Relaxed structures from a DFT study of As on Si's site at the 30° Shockley partial in Si (Fd-3m)

They can include metastable forms and reference structures, such as a clean host or a free molecule. Learned potentials proposed many of the starting structures, and made any amorphous part.

The defect in the dipole's cell (AsSi575, charge -1), relaxed in r2SCAN:
576
Lattice="20.5541 -18.8822 0.9265 19.5229 18.8822 -0.7957 0 0 15.3992" pbc="T T T"
Si 11.986 6.644 -0.263
Si 11.993 9.02 -0.308
Si 27.565 9.825 -0.271
Si 16.496 5.888 -0.154
Si 25.375 6.676 -0.19
Si 25.358 9.025 -0.193
Si 14.23 9.808 -0.201
Si 14.257 12.175 -0.178
Si 21.013 2.744 -0.057
Si 16.549 3.532 -0.088
Si 23.166 5.887 -0.138
Si 18.72 6.67 -0.13
Si 18.703 9.026 -0.143
Si 20.926 9.81 -0.141
Si 20.936 12.166 -0.108
Si 16.498 12.954 -0.116
Si 23.156 12.951 -0.135
Si 23.193 15.307 -0.065
Si 16.56 15.312 -0.039
Si 18.801 16.108 -0.016
Si 12.384 -0.414 0.148
Si 18.916 -0.398 0.08
Si 14.555 0.387 0.074
Si 21.119 0.391 0.055
Si 12.428 -2.781 0.272
Si 25.761 -2.735 0.262
Si 28.091 -6.672 0.415
Si 10.29 -6.035 0.437
Si 10.289 -3.727 0.44
Si 30.334 -5.888 0.534
Si 30.388 -3.523 0.547
Si 8.049 -6.725 0.554
Si 5.878 -2.774 0.673
Si 32.627 -2.719 0.845
Si 5.954 -0.394 0.853
Si 3.789 0.409 0.944
Si 39.549 -0.406 1.068
Si 37.358 0.399 1.119
Si 4.067 2.763 1.167
Si 32.819 -0.372 1.28
Si 6.336 3.526 1.25
Si 6.381 5.891 1.328
Si 33.11 3.609 1.427
Si 33.132 5.948 1.475
Si 8.631 6.643 1.526
Si 30.901 2.875 1.638
Si 28.697 6.717 1.598
Si 28.687 9.055 1.625
Si 10.881 9.821 1.598
Si 9.19 -0.625 1.723
Si 10.952 2.691 1.684
Si 13.135 5.874 1.686
Si 26.499 5.899 1.72
Si 15.354 9.03 1.737
Si 24.249 9.804 1.742
Si 24.341 2.749 1.836
Si 13.176 3.513 1.767
Si 26.54 3.545 1.766
Si 19.837 5.884 1.803
Si 15.364 6.668 1.757
Si 22.053 6.669 1.789
Si 22.033 9.021 1.78
Si 17.585 9.811 1.78
Si 17.603 12.171 1.811
Si 24.252 12.152 1.772
Si 19.833 12.956 1.826
Si 28.827 -0.378 1.917
Si 24.472 0.395 1.928
Si 17.676 2.744 1.859
Si 19.892 3.529 1.859
Si 19.886 15.313 1.902
Si 22.112 16.108 1.884
Si 15.601 -0.402 2.046
Si 22.269 -0.398 1.97
Si 11.25 0.365 2.045
Si 17.805 0.392 2.004
Si 17.963 -16.114 2.094
Si 20.19 -15.319 2.08
Si 20.185 -3.536 2.115
Si 15.732 -2.755 2.135
Si 22.403 -2.75 2.119
Si 20.242 -12.962 2.154
Si 15.822 -12.157 2.204
Si 22.473 -12.179 2.173
Si 15.825 -9.808 2.231
Si 22.492 -9.82 2.203
Si 18.042 -9.027 2.197
Si 18.022 -6.674 2.186
Si 24.713 -6.681 2.231
Si 13.575 -5.907 2.247
Si 20.24 -5.89 2.176
Si 13.534 -3.555 2.198
Si 26.902 -3.531 2.217
Si 11.388 -9.065 2.346
Si 24.725 -9.043 2.254
Si 26.944 -5.893 2.309
Si 9.173 -2.885 2.332
Si 29.121 -2.7 2.316
Si 30.885 0.614 2.25
Si 29.203 -9.859 2.411
Si 11.378 -6.727 2.372
Si 31.456 -6.684 2.49
Si 6.942 -5.956 2.499
Si 6.963 -3.618 2.549
Si 33.699 -5.909 2.666
Si 7.258 0.363 2.703
Si 33.758 -3.545 2.752
Si 36.022 -2.774 2.823
Si 2.716 -0.405 2.862
Si 0.525 0.4 2.913
Si 36.288 -0.417 3.039
Si 34.123 0.384 3.129
Si 7.482 2.703 3.158
Si 34.196 2.766 3.303
Si 32.026 6.718 3.419
Si 9.752 3.429 3.543
Si 29.785 3.717 3.53
Si 9.756 5.819 3.484
Si 29.785 6.026 3.534
Si 11.995 9.016 3.548
Si 11.991 6.64 3.589
Si 27.58 9.811 3.578
Si 14.317 2.732 3.732
Si 27.644 2.772 3.692
Si 16.49 5.884 3.697
Si 23.176 5.887 3.709
Si 18.715 6.669 3.72
Si 25.387 6.678 3.654
Si 18.701 9.026 3.706
Si 25.365 9.028 3.654
Si 14.229 9.812 3.652
Si 20.925 9.811 3.708
Si 14.251 12.181 3.679
Si 20.941 12.168 3.739
Si 16.493 12.955 3.741
Si 23.164 12.955 3.713
Si 27.691 0.405 3.816
Si 21.021 2.745 3.791
Si 16.541 3.526 3.765
Si 23.228 3.533 3.76
Si 16.551 15.313 3.824
Si 23.214 15.311 3.781
Si 18.789 16.108 3.843
Si 18.957 -0.396 3.919
Si 25.52 -0.397 3.897
Si 21.159 0.392 3.893
Si 21.276 -16.115 3.998
Si 16.881 -15.313 4.042
Si 23.52 -15.322 4.025
Si 19.064 -2.75 4.031
Si 14.444 0.384 3.955
Si 16.918 -12.957 4.111
Si 23.579 -12.963 4.101
Si 19.139 -12.172 4.088
Si 19.15 -9.816 4.119
Si 21.374 -9.034 4.125
Si 21.356 -6.677 4.11
Si 16.909 -5.893 4.112
Si 23.582 -5.898 4.14
Si 16.856 -3.541 4.058
Si 23.529 -3.542 4.068
Si 12.421 -2.777 4.129
Si 25.747 -2.743 4.104
Si 12.232 -0.431 4.053
Si 25.822 -12.191 4.17
Si 12.51 -9.833 4.242
Si 25.848 -9.823 4.192
Si 14.716 -9.029 4.166
Si 14.698 -6.681 4.16
Si 28.088 -9.042 4.307
Si 28.094 -6.665 4.259
Si 10.247 -5.915 4.294
Si 10.229 -3.554 4.304
Si 30.347 -3.457 4.293
Si 8.047 -6.725 4.405
Si 30.331 -5.845 4.363
Si 5.919 -2.793 4.516
Si 6.133 -0.431 4.641
Si 32.628 -2.732 4.66
Si 3.925 0.391 4.748
Si 30.926 0.61 4.706
Si 32.979 -0.4 5.024
Si 39.491 -0.405 4.959
Si 37.298 0.398 5.022
Si 4.086 2.755 5.007
Si 6.35 3.517 5.084
Si 33.128 3.614 5.248
Si 6.39 5.885 5.168
Si 33.139 5.952 5.32
Si 30.927 2.864 5.36
Si 8.635 6.644 5.37
Si 10.875 9.84 5.44
Si 13.126 5.863 5.542
Si 28.692 6.723 5.496
Si 28.687 9.06 5.499
Si 10.925 2.676 5.55
Si 13.16 3.497 5.623
Si 26.532 3.555 5.616
Si 19.839 5.886 5.648
Si 26.493 5.906 5.577
Si 15.358 6.661 5.608
Si 22.055 6.669 5.633
Si 15.352 9.024 5.586
Si 22.032 9.021 5.627
Si 17.585 9.807 5.63
Si 24.248 9.803 5.589
Si 24.248 12.15 5.624
Si 28.973 -0.355 5.67
Si 17.681 2.745 5.705
Si 24.336 2.751 5.693
Si 19.895 3.532 5.705
Si 17.607 12.166 5.66
Si 19.837 12.955 5.674
Si 19.893 15.312 5.747
Si 22.122 16.109 5.726
Si 22.246 -0.398 5.848
Si 17.828 0.393 5.824
Si 24.441 0.398 5.818
Si 20.183 -15.318 5.937
Si 15.634 -0.403 5.851
Si 17.954 -16.114 5.954
Si 20.238 -12.961 6.007
Si 15.827 -12.154 6.049
Si 22.469 -12.174 6.026
Si 18.043 -9.026 6.049
Si 18.02 -6.673 6.04
Si 20.237 -5.89 6.028
Si 13.541 -3.558 6.046
Si 20.181 -3.536 5.968
Si 15.738 -2.756 5.976
Si 22.395 -2.75 5.973
Si 11.097 0.346 5.995
Si 15.826 -9.806 6.081
Si 22.492 -9.815 6.054
Si 24.726 -9.035 6.104
Si 24.719 -6.671 6.079
Si 13.581 -5.91 6.089
Si 26.918 -3.51 6.061
Si 29.151 -2.682 6.138
Si 11.389 -9.067 6.171
Si 11.383 -6.731 6.173
Si 26.952 -5.877 6.153
Si 29.203 -9.855 6.257
Si 31.441 -6.659 6.33
Si 9.147 -2.873 6.31
Si 6.936 -5.959 6.353
Si 6.946 -3.622 6.427
Si 33.686 -5.898 6.522
Si 33.727 -3.529 6.605
Si 35.99 -2.763 6.679
Si 2.778 -0.404 6.66
Si 0.585 0.399 6.724
Si 7.095 0.392 6.656
Si 36.149 -0.399 6.932
Si 9.146 -0.621 6.967
Si 33.942 0.424 7.037
Si 7.452 2.722 7.028
Si 34.156 2.786 7.16
Si 9.748 5.828 7.336
Si 32.028 6.718 7.266
Si 9.737 3.44 7.398
Si 29.843 3.547 7.364
Si 29.828 5.908 7.376
Si 11.985 6.649 7.436
Si 11.989 9.03 7.391
Si 27.565 9.826 7.429
Si 27.648 2.777 7.533
Si 16.497 5.888 7.546
Si 25.374 6.683 7.504
Si 25.357 9.029 7.503
Si 14.229 9.811 7.499
Si 14.253 12.179 7.521
Si 27.835 0.434 7.606
Si 14.332 2.731 7.577
Si 21.013 2.746 7.641
Si 16.549 3.532 7.612
Si 23.218 3.538 7.61
Si 23.165 5.89 7.559
Si 18.721 6.67 7.569
Si 18.703 9.026 7.557
Si 20.926 9.81 7.558
Si 20.937 12.166 7.591
Si 16.495 12.955 7.584
Si 23.157 12.951 7.565
Si 23.194 15.306 7.636
Si 25.628 -0.39 7.716
Si 16.552 15.314 7.662
Si 18.796 16.109 7.685
Si 21.29 -16.115 7.841
Si 12.385 -0.415 7.847
Si 18.916 -0.398 7.779
Si 14.556 0.385 7.775
Si 21.117 0.393 7.752
Si 16.861 -15.316 7.897
Si 23.532 -15.324 7.866
Si 23.585 -12.965 7.945
Si 19.134 -12.173 7.94
Si 16.847 -3.539 7.911
Si 23.535 -3.533 7.915
Si 19.055 -2.751 7.883
Si 25.759 -2.739 7.946
Si 16.91 -12.958 7.963
Si 25.828 -12.195 8.013
Si 19.15 -9.816 7.969
Si 25.85 -9.826 8.039
Si 14.71 -9.033 8.017
Si 21.375 -9.032 7.976
Si 14.688 -6.684 8.013
Si 21.361 -6.674 7.959
Si 16.9 -5.892 7.964
Si 23.587 -5.891 7.988
Si 12.429 -2.781 7.972
Si 12.495 -9.818 8.093
Si 28.09 -6.661 8.108
Si 10.291 -6.035 8.136
Si 10.289 -3.726 8.139
Si 28.088 -9.041 8.155
Si 30.322 -5.833 8.218
Si 30.323 -3.441 8.157
Si 8.05 -6.725 8.253
Si 5.879 -2.774 8.373
Si 32.593 -2.714 8.53
Si 5.954 -0.394 8.553
Si 3.79 0.409 8.644
Si 39.548 -0.406 8.768
Si 37.356 0.399 8.819
Si 4.067 2.764 8.867
Si 6.337 3.528 8.95
Si 32.816 -0.373 8.974
Si 6.381 5.893 9.027
Si 33.111 3.61 9.125
Si 33.133 5.949 9.174
Si 8.63 6.646 9.224
Si 30.9 2.878 9.337
Si 28.696 6.719 9.297
Si 28.688 9.057 9.325
Si 10.874 9.843 9.292
Si 9.19 -0.625 9.422
Si 10.953 2.691 9.384
Si 13.135 5.876 9.384
Si 26.494 5.914 9.415
Si 15.354 9.031 9.435
Si 24.25 9.804 9.441
Si 24.339 2.756 9.532
Si 13.176 3.514 9.465
Si 26.531 3.567 9.457
Si 19.837 5.885 9.501
Si 15.365 6.669 9.456
Si 22.054 6.669 9.487
Si 22.033 9.021 9.479
Si 17.585 9.812 9.479
Si 17.603 12.171 9.51
Si 24.253 12.151 9.471
Si 19.833 12.956 9.526
Si 28.813 -0.361 9.613
Si 24.466 0.403 9.618
Si 17.677 2.744 9.558
Si 19.893 3.531 9.558
Si 19.885 15.313 9.601
Si 22.112 16.108 9.584
Si 15.602 -0.403 9.746
Si 22.265 -0.393 9.667
Si 11.251 0.365 9.744
Si 17.805 0.392 9.703
Si 17.963 -16.114 9.793
Si 20.19 -15.319 9.78
Si 20.183 -3.534 9.816
Si 15.733 -2.756 9.835
Si 22.398 -2.744 9.817
Si 20.242 -12.962 9.854
Si 15.823 -12.157 9.903
Si 22.473 -12.179 9.873
Si 15.826 -9.808 9.931
Si 22.492 -9.819 9.903
Si 18.043 -9.026 9.897
Si 18.022 -6.673 9.886
Si 24.712 -6.678 9.929
Si 13.576 -5.907 9.947
Si 20.24 -5.889 9.876
Si 13.534 -3.554 9.898
Si 26.897 -3.527 9.907
Si 30.88 0.616 9.94
Si 11.388 -9.064 10.046
Si 24.725 -9.04 9.952
Si 26.942 -5.888 10.003
Si 9.174 -2.885 10.031
Si 29.109 -2.682 10.006
Si 29.202 -9.853 10.107
Si 11.379 -6.726 10.072
Si 31.444 -6.652 10.177
Si 6.943 -5.956 10.198
Si 6.964 -3.618 10.248
Si 33.693 -5.903 10.365
Si 33.732 -3.538 10.439
Si 7.259 0.363 10.402
Si 36.004 -2.771 10.522
Si 2.717 -0.406 10.561
Si 0.525 0.4 10.613
Si 36.284 -0.416 10.738
Si 34.118 0.386 10.825
Si 7.482 2.704 10.857
Si 34.196 2.767 11.002
Si 32.026 6.718 11.118
Si 9.752 3.43 11.241
Si 29.784 3.719 11.228
Si 9.755 5.821 11.182
Si 29.785 6.027 11.233
Si 11.992 9.025 11.24
Si 11.99 6.646 11.283
Si 27.58 9.811 11.278
Si 14.318 2.733 11.43
Si 27.632 2.802 11.382
Si 16.491 5.884 11.396
Si 23.175 5.889 11.409
Si 18.716 6.668 11.419
Si 25.386 6.681 11.355
Si 18.702 9.025 11.405
Si 25.364 9.03 11.355
Si 14.229 9.814 11.35
Si 20.926 9.811 11.408
Si 14.249 12.183 11.376
Si 20.942 12.168 11.439
Si 16.491 12.956 11.44
Si 23.165 12.953 11.412
Si 27.662 0.444 11.484
Si 21.021 2.747 11.49
Si 16.542 3.526 11.464
Si 23.228 3.536 11.459
Si 16.545 15.315 11.518
Si 23.215 15.31 11.48
Si 18.785 16.109 11.54
Si 18.957 -0.395 11.619
Si 25.507 -0.385 11.588
Si 21.159 0.395 11.592
Si 21.277 -16.115 11.698
Si 16.882 -15.313 11.742
Si 23.52 -15.322 11.725
Si 19.063 -2.749 11.731
Si 14.445 0.384 11.654
Si 16.918 -12.957 11.811
Si 23.579 -12.963 11.801
Si 19.139 -12.172 11.788
Si 19.15 -9.815 11.819
Si 21.375 -9.032 11.825
Si 21.358 -6.675 11.81
Si 16.91 -5.893 11.812
Si 23.585 -5.895 11.839
Si 16.856 -3.541 11.759
Si 23.524 -3.539 11.767
Si 12.422 -2.777 11.829
Si 25.741 -2.731 11.784
Si 12.232 -0.431 11.753
Si 25.822 -12.19 11.869
Si 12.51 -9.833 11.942
Si 25.848 -9.822 11.891
Si 14.716 -9.029 11.866
Si 14.699 -6.68 11.86
Si 28.089 -9.044 12.007
Si 28.091 -6.667 11.953
Si 10.247 -5.915 11.994
Si 10.23 -3.554 12.004
Si 30.353 -3.458 11.963
Si 8.047 -6.725 12.105
Si 30.324 -5.846 12.077
Si 5.919 -2.793 12.215
Si 6.134 -0.431 12.34
Si 32.627 -2.726 12.371
Si 3.926 0.391 12.447
Si 30.927 0.606 12.39
Si 32.979 -0.396 12.727
Si 39.49 -0.405 12.657
Si 37.297 0.398 12.721
Si 4.086 2.755 12.706
Si 6.35 3.517 12.783
Si 33.127 3.611 12.946
Si 6.39 5.885 12.868
Si 33.137 5.95 13.019
Si 30.923 2.86 13.059
Si 8.635 6.643 13.07
Si 10.878 9.831 13.141
Si 10.925 2.677 13.249
Si 13.126 5.865 13.237
Si 28.692 6.723 13.196
Si 28.687 9.059 13.199
Si 28.935 -0.282 13.329
Si 13.16 3.498 13.32
Si 26.53 3.557 13.318
Si 19.839 5.885 13.349
Si 26.492 5.907 13.279
Si 15.358 6.66 13.306
Si 22.055 6.668 13.334
Si 15.352 9.024 13.284
Si 22.033 9.02 13.327
Si 17.585 9.806 13.328
Si 24.248 9.801 13.291
Si 24.248 12.149 13.325
Si 17.682 2.746 13.404
Si 24.335 2.753 13.393
Si 19.896 3.531 13.405
Si 17.608 12.166 13.357
Si 19.838 12.954 13.372
Si 19.893 15.312 13.443
Si 22.122 16.108 13.424
Si 22.245 -0.396 13.547
Si 17.829 0.393 13.524
Si 24.438 0.4 13.518
Si 20.183 -15.318 13.637
Si 15.635 -0.403 13.551
Si 17.953 -16.114 13.653
Si 20.239 -12.96 13.707
Si 15.825 -12.156 13.749
Si 22.47 -12.173 13.726
Si 18.043 -9.026 13.748
Si 18.021 -6.673 13.739
Si 20.238 -5.89 13.728
Si 13.54 -3.558 13.746
Si 20.181 -3.536 13.669
Si 26.848 -3.53 13.745
Si 15.738 -2.756 13.676
Si 22.395 -2.748 13.673
Si 11.096 0.346 13.694
Si 15.826 -9.807 13.781
Si 22.494 -9.813 13.753
Si 24.729 -9.035 13.806
Si 24.72 -6.668 13.779
Si 13.581 -5.91 13.789
Si 11.388 -9.067 13.871
Si 11.382 -6.731 13.873
Si 26.963 -5.888 13.853
As 29.138 -2.667 13.859
Si 29.204 -9.857 13.957
Si 31.447 -6.671 14.03
Si 9.147 -2.874 14.01
Si 6.936 -5.959 14.053
Si 6.946 -3.622 14.127
Si 33.688 -5.901 14.223
Si 33.732 -3.533 14.307
Si 35.994 -2.764 14.379
Si 2.778 -0.404 14.358
Si 0.584 0.399 14.422
Si 7.094 0.392 14.356
Si 36.149 -0.399 14.632
Si 9.146 -0.622 14.666
Si 33.942 0.424 14.741
Si 7.452 2.721 14.728
Si 34.155 2.786 14.86
Si 9.748 5.826 15.037
Si 32.028 6.716 14.966
Si 9.737 3.439 15.098
Si 29.845 3.542 15.064
Si 29.827 5.905 15.075
Si 27.652 2.769 15.229
Si 27.835 0.423 15.316
Si 14.331 2.733 15.276
Si 23.219 3.535 15.312
Si 25.624 -0.391 15.415
Si 21.29 -16.115 15.541
Si 16.86 -15.316 15.596
Si 23.531 -15.324 15.565
Si 23.585 -12.965 15.645
Si 19.134 -12.173 15.64
Si 16.847 -3.539 15.611
Si 23.536 -3.537 15.611
Si 19.055 -2.75 15.583
Si 16.91 -12.959 15.662
Si 25.829 -12.198 15.714
Si 19.151 -9.816 15.669
Si 25.85 -9.829 15.74
Si 14.71 -9.034 15.716
Si 21.376 -9.032 15.675
Si 14.688 -6.684 15.712
Si 21.362 -6.674 15.659
Si 16.899 -5.892 15.663
Si 23.59 -5.894 15.69
Si 12.495 -9.819 15.792
Si 28.089 -9.05 15.858
